Relaxed structures: RuB

In RuB, every Ru atom was replaced by Rh or Os. Each began in the structure of RuB, and the atoms and the lattice relaxed within its symmetry.

RuB (P-6m2), relaxed in optB88-vdW (VASP):
{"group": "P-6m2", "cell": {"a": 2.876, "c": 2.865}, "sites": [["B", "1b", 0, 0, 0.5], ["Ru", "1e", "2/3", "1/3", 0]]}

RuB (P-6m2), relaxed in TM (VASP):
{"group": "P-6m2", "cell": {"a": 2.845, "c": 2.851}, "sites": [["B", "1b", 0, 0, 0.5], ["Ru", "1e", "2/3", "1/3", 0]]}

RuB (P-6m2), relaxed in MS2 (VASP):
{"group": "P-6m2", "cell": {"a": 2.84, "c": 2.846}, "sites": [["B", "1b", 0, 0, 0.5], ["Ru", "1e", "2/3", "1/3", 0]]}

RhB (P-6m2), relaxed in MS2 (VASP):
{"group": "P-6m2", "cell": {"a": 2.95, "c": 2.716}, "sites": [["B", "1b", 0, 0, 0.5], ["Rh", "1e", "2/3", "1/3", 0]]}

OsB (P-6m2), relaxed in optB88-vdW (VASP):
{"group": "P-6m2", "cell": {"a": 2.909, "c": 2.889}, "sites": [["B", "1b", 0, 0, 0.5], ["Os", "1e", "2/3", "1/3", 0]]}

OsB (P-6m2), relaxed in TM (VASP):
{"group": "P-6m2", "cell": {"a": 2.869, "c": 2.867}, "sites": [["B", "1b", 0, 0, 0.5], ["Os", "1e", "2/3", "1/3", 0]]}

OsB (P-6m2), relaxed in MS2 (VASP):
{"group": "P-6m2", "cell": {"a": 2.871, "c": 2.865}, "sites": [["B", "1b", 0, 0, 0.5], ["Os", "1e", "2/3", "1/3", 0]]}
